Relaxed crystal structures

FeRhF8 (C2/m), relaxed in r2SCAN+U:
{"group": "C2/m", "cell": {"a": 7.548, "b": 7.39, "c": 11.211, "beta": 98.56}, "sites": [["Fe", "4e", 0.25, 0.25, 0], ["Rh", "4i", 0.3107, 0, 0.2947], ["F", "4g", 0, 0.3007, 0], ["F", "4i", 0.1935, 0, 0.9639], ["F", "8j", 0.2777, 0.1958, 0.1711], ["F", "8j", 0.3411, 0.1756, 0.4106], ["F", "4i", 0.5467, 0, 0.2775], ["F", "4i", 0.0682, 0, 0.2866]]}

CoFeF7 (Imma), relaxed in r2SCAN+U:
{"group": "Imma", "cell": {"a": 7.295, "b": 10.778, "c": 6.194}, "sites": [["Fe", "4c", 0.25, 0.25, 0.25], ["Co", "4b", 0, 0, 0.5], ["F", "4e", 0, 0.25, 0.1464], ["F", "8h", 0, 0.0309, 0.7665], ["F", "16j", 0.1863, 0.1238, 0.4579]]}

FeRhF8 (C2/m), relaxed in r2SCAN+U:
{"group": "C2/m", "cell": {"a": 9.773, "b": 5.595, "c": 4.709, "beta": 92.39}, "sites": [["Fe", "2a", 0, 0, 0], ["Rh", "2d", 0, 0.5, 0.5], ["F", "4i", 0.1549, 0, 0.2104], ["F", "4i", 0.3452, 0, 0.6992], ["F", "8j", 0.0771, 0.26, 0.7504]]}

FeRuF8 (C2/m), relaxed in r2SCAN+U:
{"group": "C2/m", "cell": {"a": 7.546, "b": 7.353, "c": 11.315, "beta": 96.23}, "sites": [["Fe", "4e", 0.25, 0.25, 0], ["Ru", "4i", 0.3098, 0, 0.2944], ["F", "4g", 0, 0.2993, 0], ["F", "4i", 0.1966, 0, 0.9602], ["F", "8j", 0.2652, 0.1868, 0.1677], ["F", "8j", 0.3483, 0.1794, 0.4034], ["F", "4i", 0.5448, 0, 0.2626], ["F", "4i", 0.0677, 0, 0.3033]]}
